Relaxed structures: I41/amd YSi2(103) on I41/amd ZrSiO4(110)

3 cells of YSi2(103) on 4 of ZrSiO4(110), with [33-1] along [1-1-1]; the film is strained by +1.0% and −0.6% in the plane and +0.0% along its normal. The learned potential PET-MAD placed the film on the substrate, for up to three pairs of terminations. DFT then relaxed up to 6 Å on each side of the interface, with the rest of the substrate held and the rest of the film rigid, and the same atoms of each slab alone.

The interface (128 O, 80 Si, 24 Y and 32 Zr atoms), relaxed in r2SCAN+rVV10:
264
Lattice="11.0969 0 0 -4.6309 10.0844 0 0 0 44.8" pbc="T T F"
O 4.196 1.093 7.044
O 9.744 1.093 7.044
O -0.949 3.938 7.029
O 4.6 3.938 7.029
O 1.88 6.136 7.044
O 7.428 6.136 7.044
O -3.264 8.98 7.029
O 2.284 8.98 7.029
Si -1.157 2.52 7.832
Si 4.391 2.52 7.832
Si -3.473 7.562 7.832
Si 2.075 7.562 7.832
Zr 0.456 5.04 8.075
Zr 6.004 5.04 8.075
Zr -1.859 10.082 8.075
Zr 3.689 10.082 8.075
O 3.038 2.237 8.774
O 8.586 2.237 8.774
O 0.185 2.816 8.789
O 5.733 2.816 8.789
O 0.722 7.279 8.774
O 6.271 7.279 8.774
O -2.131 7.858 8.789
O 3.418 7.858 8.789
O 1.321 0.418 9.475
O 6.87 0.418 9.475
O 1.903 4.628 9.484
O 7.452 4.628 9.484
O -0.994 5.46 9.475
O 4.554 5.46 9.475
O -0.412 9.671 9.484
O 5.136 9.671 9.484
Si -0.001 0.001 10.331
Si 5.547 0.001 10.331
Zr 1.616 2.522 10.304
Zr 7.165 2.522 10.304
Si -2.317 5.043 10.331
Si 3.232 5.043 10.331
Zr -0.699 7.564 10.304
Zr 4.849 7.564 10.304
O -0.136 1.362 11.191
O 5.413 1.362 11.191
O 3.372 3.679 11.186
O 8.921 3.679 11.186
O -2.451 6.404 11.191
O 3.097 6.404 11.191
O 1.057 8.722 11.186
O 6.605 8.722 11.186
O 2.636 1.364 11.784
O 8.185 1.364 11.784
O 0.598 3.677 11.786
O 6.147 3.677 11.786
O 0.321 6.407 11.784
O 5.869 6.407 11.784
O -1.717 8.719 11.786
O 3.831 8.719 11.786
Si 2.774 0 12.652
Si 8.323 0 12.652
Zr -1.158 2.521 12.652
Zr 4.391 2.521 12.652
Si 0.459 5.042 12.652
Si 6.007 5.042 12.652
Zr -3.473 7.563 12.652
Zr 2.075 7.563 12.652
O 4.079 0.438 13.513
O 9.627 0.438 13.513
O -0.846 4.604 13.513
O 4.703 4.604 13.513
O 1.763 5.481 13.513
O 7.311 5.481 13.513
O -3.161 9.646 13.513
O 2.387 9.646 13.513
O 0.312 2.083 14.126
O 5.861 2.083 14.126
O 2.921 2.959 14.126
O 8.469 2.959 14.126
O -2.003 7.125 14.126
O 3.545 7.125 14.126
O 0.605 8.002 14.126
O 6.154 8.002 14.126
Zr 0 0 14.987
Zr 5.548 0 14.987
Si 1.617 2.521 14.987
Si 7.165 2.521 14.987
Zr -2.316 5.042 14.987
Zr 3.233 5.042 14.987
Si -0.699 7.563 14.987
Si 4.849 7.563 14.987
O 1.762 1.153 15.848
O 7.311 1.153 15.848
O 1.471 3.889 15.848
O 7.019 3.889 15.848
O -0.553 6.195 15.848
O 4.995 6.195 15.848
O -0.845 8.932 15.848
O 4.704 8.932 15.848
O 4.537 1.153 16.461
O 10.085 1.153 16.461
O -1.304 3.889 16.461
O 4.245 3.889 16.461
O 2.221 6.195 16.461
O 7.77 6.195 16.461
O -3.619 8.932 16.461
O 1.929 8.932 16.461
Zr 2.774 0 17.322
Zr 8.323 0 17.322
Si -1.158 2.521 17.322
Si 4.391 2.521 17.322
Zr 0.459 5.042 17.322
Zr 6.007 5.042 17.322
Si -3.473 7.563 17.322
Si 2.075 7.563 17.322
O 3.086 2.083 18.184
O 8.635 2.083 18.184
O 0.147 2.959 18.184
O 5.695 2.959 18.184
O 0.771 7.125 18.184
O 6.319 7.125 18.184
O -2.169 8.002 18.184
O 3.38 8.002 18.184
O 1.304 0.438 18.796
O 6.853 0.438 18.796
O 1.929 4.604 18.796
O 7.477 4.604 18.796
O -1.011 5.481 18.796
O 4.537 5.481 18.796
O -0.387 9.646 18.796
O 5.162 9.646 18.796
Si 0 0 19.658
Si 5.548 0 19.658
Zr 1.617 2.521 19.658
Zr 7.165 2.521 19.658
Si -2.316 5.042 19.658
Si 3.233 5.042 19.658
Zr -0.699 7.563 19.658
Zr 4.849 7.563 19.658
O -0.146 1.359 20.53
O 5.399 1.371 20.51
O 3.371 3.68 20.519
O 8.929 3.675 20.531
O -2.463 6.414 20.513
O 3.095 6.407 20.522
O 1.074 8.719 20.524
O 6.602 8.717 20.514
O 2.586 1.388 21.125
O 0.61 3.676 21.131
O 6.145 3.68 21.094
O 0.331 6.399 21.108
O 5.855 6.405 21.139
O -1.753 8.745 21.123
O 8.204 1.339 21.151
O 3.866 8.705 21.158
Si 2.701 0.022 21.991
Zr -1.135 2.493 22.039
Zr 4.37 2.523 21.977
Si 0.464 5.042 21.976
Si 6.02 5.026 21.98
Zr 2.115 7.565 21.981
Zr 7.593 7.575 21.989
Si 3.746 10.074 22.03
O 4.064 0.469 22.769
O 4.693 4.579 22.815
O 9.665 0.402 22.925
O -0.844 4.616 22.85
O 7.307 5.443 22.865
O 1.771 5.487 22.851
O 2.424 9.619 22.877
O -3.186 9.691 22.915
O 5.85 2.141 23.415
O -2.04 7.134 23.389
O 0.6 7.945 23.362
O 0.318 2.227 23.536
O 8.473 2.841 23.506
O 2.934 2.913 23.538
O 3.594 7.131 23.535
O 6.2 7.965 23.512
Zr 3.249 5.037 24.233
Si -0.749 7.639 24.238
Zr 0.845 10.053 24.158
Zr -2.256 5.011 24.288
Si 7.123 2.493 24.4
Si 4.939 7.491 24.407
Zr 11.087 0.015 24.52
Si 1.608 2.601 24.498
O -0.762 9.042 25.031
O 5.088 6.002 25.133
O 7.184 3.905 25.223
O -0.771 6.337 25.217
O 6.822 1.121 25.302
O 1.835 4.036 25.328
O 1.486 1.246 25.403
O 4.953 8.718 25.454
Si 9.421 1.509 26.42
Si -0.682 3.644 26.39
Si 2.082 7.659 26.405
Si 5.139 5.574 26.896
Si 3.622 1.954 27.036
Si -3.334 8.782 27.008
Y -0.77 7.1 27.315
Y 6.139 0.425 27.417
Y 7.845 3.835 27.438
Si 7.199 6.608 27.686
Y 2.422 4.873 27.764
Y 4.739 8.474 27.792
Y 0.728 1.505 27.936
Si 5.158 3.391 27.996
Si -1.466 9.928 27.972
Si 8.681 1.19 28.627
Si -0.522 4.469 28.603
Si 1.831 7.802 28.667
Si -2.4 5.771 29.432
Si 6.688 2.29 29.51
Si -0.044 8.987 29.518
Si 1.066 3.544 30.125
Si 10.088 0.169 30.189
Si 3.284 6.853 30.187
Y -3.049 8.556 30.248
Y 3.765 1.824 30.273
Y 5.886 5.161 30.324
Si 2.952 4.661 30.937
Si 5.154 8.049 30.935
Si 0.83 1.375 30.975
Y 9.254 3.055 30.985
Y 0.331 6.365 31
Y 2.528 9.732 31.001
Si 6.351 2.538 31.76
Si -2.591 5.899 31.76
Si -0.436 9.261 31.76
Si 2.317 0.356 32.499
Si 4.472 3.718 32.499
Si 6.628 7.079 32.499
Y 1.536 3.235 33.217
Y 3.691 6.597 33.217
Y 5.846 9.958 33.217
Si 7.849 1.562 33.26
Si -1.092 4.923 33.26
Si 1.063 8.285 33.26
Y 4.937 1.059 34.019
Si 9.711 2.739 33.993
Y 7.092 4.42 34.019
Si 0.769 6.1 33.993
Y -1.849 7.782 34.019
Si 2.924 9.462 33.993
Si 1.994 0.572 34.767
Si 4.149 3.933 34.767
Si 6.305 7.295 34.767
Si 0.09 1.793 35.522
Si 2.246 5.155 35.522
Si 4.401 8.516 35.522
Y 8.261 1.296 36.33
Y -0.681 4.657 36.33
Y 1.474 8.019 36.33
Si 5.58 3.02 36.406
Si 7.736 6.381 36.406
Si -1.206 9.743 36.406
Y 2.598 2.555 36.94
Y 4.754 5.916 36.94
Y -4.188 9.278 36.94
Si 5.31 0.822 37.224
Si 7.465 4.184 37.224
Si -1.476 7.545 37.224
Si -0.212 1.983 37.778
Si 1.943 5.345 37.778
Si 4.098 8.706 37.778

The strained slab of I41/amd YSi2(103) alone (48 Si and 24 Y atoms), relaxed in r2SCAN+rVV10:
72
Lattice="11.0969 0 0 -4.6309 10.0844 0 0 0 25.6" pbc="T T F"
Si 8.886 0.891 7.164
Si -0.055 4.252 7.164
Si 2.1 7.614 7.164
Si 3.368 2.057 7.754
Si 5.523 5.419 7.754
Si -3.418 8.78 7.754
Y 6.056 0.334 8.03
Y 8.211 3.695 8.03
Y -0.73 7.056 8.03
Si 5.261 3.215 8.486
Si 7.416 6.577 8.486
Si -1.525 9.938 8.487
Y 0.399 1.589 8.625
Y 2.555 4.95 8.625
Y 4.71 8.311 8.625
Si 8.573 1.092 9.404
Si -0.368 4.453 9.404
Si 1.787 7.815 9.404
Si 6.664 2.314 10.165
Si -2.278 5.676 10.165
Si -0.123 9.037 10.165
Si 10.05 0.143 10.924
Y 3.757 1.807 10.92
Si 1.109 3.505 10.924
Y 5.913 5.168 10.92
Si 3.264 6.866 10.924
Y -3.029 8.53 10.92
Si 0.839 1.306 11.647
Si 2.994 4.667 11.647
Si 5.15 8.029 11.647
Y 9.282 3.01 11.713
Y 0.34 6.372 11.713
Y 2.496 9.733 11.713
Si 6.372 2.515 12.448
Si -2.57 5.877 12.448
Si -0.415 9.238 12.448
Si 2.338 0.334 13.187
Si 4.493 3.696 13.187
Si 6.649 7.057 13.187
Si 7.87 1.54 13.948
Y 1.557 3.213 13.905
Si -1.071 4.901 13.948
Y 3.712 6.574 13.905
Si 1.084 8.263 13.948
Y 5.867 9.936 13.905
Y 4.958 1.036 14.707
Si 9.732 2.716 14.681
Y 7.113 4.398 14.707
Si 0.79 6.078 14.681
Y -1.828 7.759 14.707
Si 2.945 9.439 14.681
Si 2.015 0.55 15.455
Si 4.17 3.911 15.455
Si 6.326 7.273 15.455
Si 0.111 1.771 16.209
Si 2.267 5.133 16.209
Si 4.422 8.494 16.209
Y 8.282 1.274 17.017
Y -0.66 4.635 17.017
Y 1.495 7.997 17.017
Si 5.601 2.997 17.094
Si 7.757 6.359 17.094
Si -1.185 9.72 17.094
Y 2.619 2.533 17.628
Y 4.775 5.894 17.628
Y -4.167 9.256 17.628
Si 5.331 0.8 17.912
Si 7.486 4.161 17.912
Si -1.455 7.523 17.912
Si -0.191 1.961 18.465
Si 1.964 5.322 18.465
Si 4.119 8.684 18.465
